Relaxed structures from a DFT study of F on O's site next to N on O's site in InGaZnO4 (P2/m); Ga and Zn ordered in rows, on the O site with 2 Ga and 2 Zn at a mean 2.03 Å and the O site with 3 In and 1 Zn at a mean 2.12 Å

They can include metastable forms, forms that only their symmetry keeps from distorting, and reference structures, such as a clean host or a free molecule. Many lattices were held, and may come from another functional. Learned potentials proposed many of the starting structures, and made any amorphous part.

A supercell with the defect (1 F, 24 Ga, 24 In, 1 N, 94 O and 24 Zn atoms, charge +1, net moment 1 μB), relaxed in HSE06:
168
Lattice="-6.6269 -7.6318 8.5523 -6.6422 7.5823 -8.6074 -3.3892 -9.5682 -8.6349" pbc="T T T"
O -9.968 -1.949 -14.939
Ga -8.35 -2.918 -14.744
O -13.346 -5.798 -12.797
O -6.697 -5.761 -12.803
O -8.359 -2.919 -12.8
O -10.004 -0.064 -12.792
O -10.01 -5.76 -12.689
O -11.654 -2.922 -12.678
O -8.263 2.778 -12.696
In -11.674 -4.833 -11.67
In -8.36 -4.821 -11.69
In -10.006 -1.975 -11.678
In -6.689 -1.965 -11.678
In -8.325 0.876 -11.665
O -11.705 -6.76 -10.692
O -6.722 -3.874 -10.666
O -8.36 -1.03 -10.669
O -8.361 -6.725 -10.566
O -10.002 -3.874 -10.556
Ga -13.364 -9.616 -8.651
Zn -11.676 -6.751 -8.705
Zn -5.048 -6.716 -8.676
Zn -6.695 -3.86 -8.693
Zn -8.336 -1.008 -8.686
Ga -15.009 -6.771 -8.629
Ga -8.372 -6.75 -8.624
Ga -10.02 -3.881 -8.617
Ga -5.031 -0.995 -8.598
Ga -6.689 1.857 -8.593
O -13.394 -7.74 -8.442
O -6.756 -7.721 -8.427
O -8.403 -4.86 -8.401
O -10.051 -1.996 -8.411
O -6.728 3.743 -8.411
O -9.97 -7.679 -8.333
O -11.615 -4.813 -8.325
O -4.989 -4.772 -8.267
O -6.624 -1.927 -8.27
O -8.289 0.927 -8.296
O -13.368 -9.641 -6.489
O -6.744 -9.611 -6.458
O -15.023 -6.789 -6.494
O -8.391 -6.772 -6.477
O -10.049 -3.885 -6.473
O -11.689 -1.023 -6.457
O -6.711 1.858 -6.451
O -9.948 -9.568 -6.367
O -11.597 -6.704 -6.371
O -3.396 -3.866 -6.404
O -13.241 -3.838 -6.374
O -5.048 -0.997 -6.403
O -8.354 4.697 -6.434
O -4.969 -6.664 -6.308
O -6.618 -3.818 -6.288
O -8.252 -0.962 -6.312
O -9.911 1.898 -6.333
O -4.918 4.768 -6.308
Ga -9.993 -7.684 -6.169
Ga -11.636 -4.821 -6.169
Zn -11.665 -10.556 -6.097
Ga -8.336 -10.509 -6.115
Zn -5.038 -10.522 -6.055
Zn -13.312 -7.703 -6.1
Zn -6.682 -7.673 -6.07
Ga -3.359 -7.649 -6.13
Zn -8.35 -4.827 -6.13
Ga -5.001 -4.784 -6.146
Zn -9.982 -1.95 -6.077
Ga -6.642 -1.932 -6.15
Zn -3.345 -1.923 -6.051
Ga -8.299 0.922 -6.134
Zn -4.991 0.957 -6.088
Zn -6.641 3.789 -6.039
O -8.349 -10.536 -4.193
O -10.006 -7.692 -4.223
O -11.649 -4.83 -4.225
O -5.003 -4.751 -4.167
O -13.305 -1.97 -4.217
O -6.615 -1.956 -4.17
O -8.303 0.918 -4.189
O -9.985 -13.378 -4.052
O -11.637 -10.537 -4.108
O -13.283 -7.684 -4.114
O -6.656 -7.652 -4.083
O -8.367 -4.836 -4.141
O -9.952 -1.939 -4.091
O -11.606 0.923 -4.077
O -4.968 1.009 -4.095
O -3.369 -1.943 -4.027
In -6.737 -3.89 -3.215
In -4.994 -0.887 -3.157
In -11.673 -12.44 -3.092
In -10.005 -9.584 -3.092
In -6.679 -9.566 -3.073
In -11.648 -6.731 -3.102
In -8.349 -6.734 -3.105
In -5.011 -6.707 -3.075
In -13.283 -3.876 -3.103
In -10 -3.865 -3.107
In -3.271 -3.878 -3.148
In -11.63 -1.002 -3.097
In -8.314 -0.985 -3.083
In -9.96 1.86 -3.059
In -6.647 1.897 -3.058
In -3.316 1.912 -3.053
In -8.345 -12.432 -3.048
In -1.678 -0.965 -3.049
O -11.7 -14.36 -2.106
O -6.705 -11.479 -2.068
O -8.362 -8.634 -2.089
O -10.004 -5.779 -2.093
O -3.368 -5.727 -2.084
O -11.653 -2.919 -2.099
O -6.642 -0.055 -2.091
O -8.354 -14.345 -1.961
O -10.008 -11.478 -1.96
O -11.654 -8.633 -1.978
O -5.013 -8.602 -1.954
O -13.299 -5.78 -1.984
O -6.668 -5.727 -2.013
O -8.29 -2.912 -2.019
F -5.025 -2.9 -2.043
O -1.701 -2.886 -1.96
O -9.962 -0.047 -1.963
O -3.35 -0.021 -1.962
Zn -6.678 -11.468 -0.084
Zn -8.333 -8.622 -0.106
Ga -6.67 -5.776 -0.053
Zn -9.963 -5.75 -0.107
Zn -3.35 -5.729 -0.086
Zn -11.638 -2.899 -0.11
Ga -8.336 -2.889 -0.058
Zn -6.635 -0.045 -0.092
Ga -10.012 -11.485 -0.028
Ga -5.022 -8.612 -0.009
Ga -1.695 -2.876 -0.003
Ga -3.338 -0.029 -0.006
N -6.69 -3.863 0.08
O -8.405 -12.463 0.177
O -10.053 -9.604 0.185
O -11.695 -6.747 0.17
O -5.062 -6.733 0.169
Zn -5.001 -2.89 0.16
O -8.364 -1.018 0.16
O -1.732 -0.999 0.189
O -9.976 -15.267 0.269
O -6.625 -9.526 0.296
O -8.26 -6.694 0.285
O -9.927 -3.802 0.273
O -3.287 -3.794 0.291
O -11.574 -0.965 0.29
O -4.925 -0.954 0.289
O -8.302 -2.929 2.145
O -9.887 -5.702 2.223
O -6.689 -5.728 2.152
O -8.259 -8.565 2.27
O -4.913 -2.84 2.307
Ga -6.642 -9.538 2.446
Ga -8.282 -6.678 2.442
Ga -9.926 -3.825 2.437
Zn -8.305 -12.43 2.474
Zn -4.99 -6.671 2.542
Ga -3.284 -3.817 2.523
Zn -6.637 -3.833 2.647
O -8.301 -6.69 4.392
In -6.632 -5.738 5.551
O -6.665 -7.659 6.519
Zn -6.639 -7.636 8.509
